Relaxed structures from a DFT study of these cases:
- perovskite BaZrO3 with 4 Ca for Ba in 8 formula units; one quasi-random cell, stress-free
- perovskite CaZrO3; stress-free

They can include metastable forms, forms that only their symmetry keeps from distorting, and reference structures, such as a clean host or a free molecule. Many lattices were held, and may come from another functional. Learned potentials proposed many of the starting structures, and made any amorphous part.

A crystal, started in the perovskite structure (BaCaZr2O6), loosely relaxed in PBEsol with the lattice free:
{"group": "Pm", "cell": {"a": 8.195, "b": 8.181, "c": 8.206, "beta": 90.12}, "sites": [["Ba", "1a", 0.0096, 0, 0.499], ["Ba", "1a", 0.9947, 0, 0.0001], ["Ba", "1b", 0.4955, 0.5, 0.0028], ["Ba", "1b", 0.9893, 0.5, 0.0126], ["Ca", "1a", 0.5013, 0, 0.5511], ["Ca", "1a", 0.5437, 0, 0.002], ["Ca", "1b", 0.0549, 0.5, 0.4962], ["Ca", "1b", 0.5084, 0.5, 0.5011], ["O", "1a", 0.2042, 0, 0.7623], ["O", "1a", 0.2046, 0, 0.232], ["O", "1a", 0.7759, 0, 0.742], ["O", "1a", 0.7774, 0, 0.246], ["O", "1b", 0.2879, 0.5, 0.2978], ["O", "1b", 0.2919, 0.5, 0.7024], ["O", "1b", 0.6878, 0.5, 0.7362], ["O", "1b", 0.6961, 0.5, 0.2628], ["O", "2c", 0.2166, 0.2815, 0.9997], ["O", "2c", 0.2926, 0.2099, 0.5007], ["O", "2c", 0.4964, 0.1962, 0.7909], ["O", "2c", 0.4978, 0.2124, 0.1938], ["O", "2c", 0.677, 0.2377, 0.5005], ["O", "2c", 0.773, 0.2531, 0.998], ["O", "2c", 0.9964, 0.2899, 0.2937], ["O", "2c", 0.9966, 0.2921, 0.7032], ["Zr", "2c", 0.2545, 0.2482, 0.7518], ["Zr", "2c", 0.2603, 0.244, 0.253], ["Zr", "2c", 0.7438, 0.2503, 0.2605], ["Zr", "2c", 0.7484, 0.2541, 0.7441]]}

A crystal, started in the perovskite structure (4 Ba, 4 Ca, 24 O and 8 Zr atoms), loosely relaxed in PBEsol with the lattice free:
40
Lattice="8.2036 0.0046 0.0032 0.0046 8.2077 -0.0008 0.0032 -0.0008 8.1791" pbc="T T T"
Ba 4.099 0.014 0.01
O 2.523 2.272 0.002
O 5.872 2.379 0.006
Ca 7.788 4.061 0.004
O 5.825 5.811 0.006
O 2.58 5.917 0.003
Ca 4.134 4.103 0.235
O 0.024 2.412 1.725
O 0.018 5.744 1.706
O 1.854 8.186 1.886
O 6.433 8.198 1.857
Zr 2.083 2.114 2.049
Zr 2.045 6.113 2.014
Zr 6.07 2.063 2.115
Zr 6.122 6.166 2.076
O 4.112 1.583 2.333
O 2.576 4.1 2.281
O 5.694 4.099 2.256
O 4.121 6.486 2.456
Ca 3.667 0.001 4.097
O 1.841 1.848 4.085
O 6.54 1.979 4.094
Ba 0.01 4.088 4.12
Ca 4.101 4.529 4.092
O 6.521 6.163 4.09
O 1.835 6.259 4.081
Ba 8.206 8.2 4.128
O 4.119 6.468 5.693
O 4.109 1.587 5.824
O 2.483 4.101 5.788
O 5.775 4.101 5.856
Zr 2.106 2.132 6.15
Zr 6.049 2.081 6.092
Zr 6.101 6.15 6.13
Zr 2.067 6.096 6.186
O 1.873 8.181 6.27
O 6.413 8.195 6.321
O 0.03 2.387 6.458
O 0.022 5.773 6.476
Ba 0.015 0.103 8.163

A crystal, started in the perovskite structure (BaCaZr2O6), relaxed in PBEsol with the lattice free:
{"group": "Pm", "cell": {"a": 8.185, "b": 8.204, "c": 8.189, "beta": 90.07}, "sites": [["Ba", "1a", 0.0022, 0, 0.4947], ["Ba", "1a", 0.0108, 0, 0.9864], ["Ba", "1b", 0.0004, 0.5, 0.9857], ["Ba", "1b", 0.4991, 0.5, 0.0103], ["Ca", "1a", 0.4951, 0, 0.0377], ["Ca", "1a", 0.5006, 0, 0.5169], ["Ca", "1b", 0.0017, 0.5, 0.4571], ["Ca", "1b", 0.5488, 0.5, 0.5018], ["O", "1a", 0.2614, 0, 0.7035], ["O", "1a", 0.3026, 0, 0.288], ["O", "1a", 0.6973, 0, 0.2922], ["O", "1a", 0.7383, 0, 0.6934], ["O", "1b", 0.2121, 0.5, 0.2204], ["O", "1b", 0.2613, 0.5, 0.7846], ["O", "1b", 0.7295, 0.5, 0.7797], ["O", "1b", 0.7793, 0.5, 0.2144], ["O", "2c", 0.1933, 0.2846, 0.4958], ["O", "2c", 0.293, 0.2127, 0.998], ["O", "2c", 0.4999, 0.255, 0.6737], ["O", "2c", 0.5002, 0.3008, 0.2892], ["O", "2c", 0.7021, 0.2099, 0.9964], ["O", "2c", 0.7904, 0.3018, 0.4949], ["O", "2c", 0.9983, 0.2448, 0.7778], ["O", "2c", 0.9986, 0.2158, 0.221], ["Zr", "2c", 0.2555, 0.2522, 0.2549], ["Zr", "2c", 0.257, 0.2529, 0.7383], ["Zr", "2c", 0.7463, 0.2491, 0.7434], ["Zr", "2c", 0.7483, 0.2486, 0.2502]]}

A crystal, started in the perovskite structure (BaCaZr2O6), relaxed in r2SCAN+rVV10 with the lattice free:
{"group": "Pm", "cell": {"a": 8.209, "b": 8.228, "c": 8.215, "beta": 90.05}, "sites": [["Ba", "1a", 0.0017, 0, 0.4948], ["Ba", "1a", 0.0086, 0, 0.9873], ["Ba", "1b", 0.0003, 0.5, 0.9867], ["Ba", "1b", 0.4989, 0.5, 0.0087], ["Ca", "1a", 0.4955, 0, 0.0344], ["Ca", "1a", 0.5003, 0, 0.5147], ["Ca", "1b", 0.002, 0.5, 0.4614], ["Ca", "1b", 0.544, 0.5, 0.5026], ["O", "1a", 0.2636, 0, 0.7034], ["O", "1a", 0.3012, 0, 0.2873], ["O", "1a", 0.699, 0, 0.2915], ["O", "1a", 0.7366, 0, 0.6949], ["O", "1b", 0.2145, 0.5, 0.2206], ["O", "1b", 0.2601, 0.5, 0.7819], ["O", "1b", 0.7316, 0.5, 0.7785], ["O", "1b", 0.7775, 0.5, 0.2152], ["O", "2c", 0.1954, 0.2853, 0.4958], ["O", "2c", 0.2932, 0.2135, 0.9976], ["O", "2c", 0.5, 0.2564, 0.6753], ["O", "2c", 0.5001, 0.2986, 0.2905], ["O", "2c", 0.703, 0.2103, 0.9964], ["O", "2c", 0.7904, 0.3006, 0.495], ["O", "2c", 0.9985, 0.244, 0.7762], ["O", "2c", 0.9987, 0.2178, 0.2214], ["Zr", "2c", 0.2554, 0.2523, 0.2549], ["Zr", "2c", 0.2568, 0.2526, 0.7385], ["Zr", "2c", 0.7461, 0.2492, 0.7428], ["Zr", "2c", 0.7479, 0.2491, 0.2507]]}

A crystal, started in the perovskite structure (BaCaZr2O6), relaxed in LDA with the lattice free:
{"group": "Pm", "cell": {"a": 8.115, "b": 8.139, "c": 8.12, "beta": 90.09}, "sites": [["Ba", "1a", 0.0021, 0, 0.4948], ["Ba", "1a", 0.0116, 0, 0.9857], ["Ba", "1b", 0.0002, 0.5, 0.9849], ["Ba", "1b", 0.4991, 0.5, 0.0117], ["Ca", "1a", 0.4951, 0, 0.0406], ["Ca", "1a", 0.5003, 0, 0.5174], ["Ca", "1b", 0.0014, 0.5, 0.4538], ["Ca", "1b", 0.5517, 0.5, 0.5024], ["O", "1a", 0.2618, 0, 0.7023], ["O", "1a", 0.305, 0, 0.2893], ["O", "1a", 0.6948, 0, 0.293], ["O", "1a", 0.738, 0, 0.6915], ["O", "1b", 0.2105, 0.5, 0.2204], ["O", "1b", 0.2629, 0.5, 0.7867], ["O", "1b", 0.7272, 0.5, 0.7802], ["O", "1b", 0.7808, 0.5, 0.2143], ["O", "2c", 0.1907, 0.2851, 0.496], ["O", "2c", 0.294, 0.2115, 0.9983], ["O", "2c", 0.5, 0.2547, 0.6699], ["O", "2c", 0.5005, 0.3032, 0.2902], ["O", "2c", 0.7006, 0.209, 0.9965], ["O", "2c", 0.7917, 0.3033, 0.495], ["O", "2c", 0.9984, 0.2448, 0.7785], ["O", "2c", 0.9988, 0.2147, 0.2206], ["Zr", "2c", 0.2557, 0.2521, 0.2556], ["Zr", "2c", 0.2575, 0.2531, 0.7383], ["Zr", "2c", 0.7458, 0.2489, 0.7433], ["Zr", "2c", 0.7482, 0.2483, 0.2504]]}
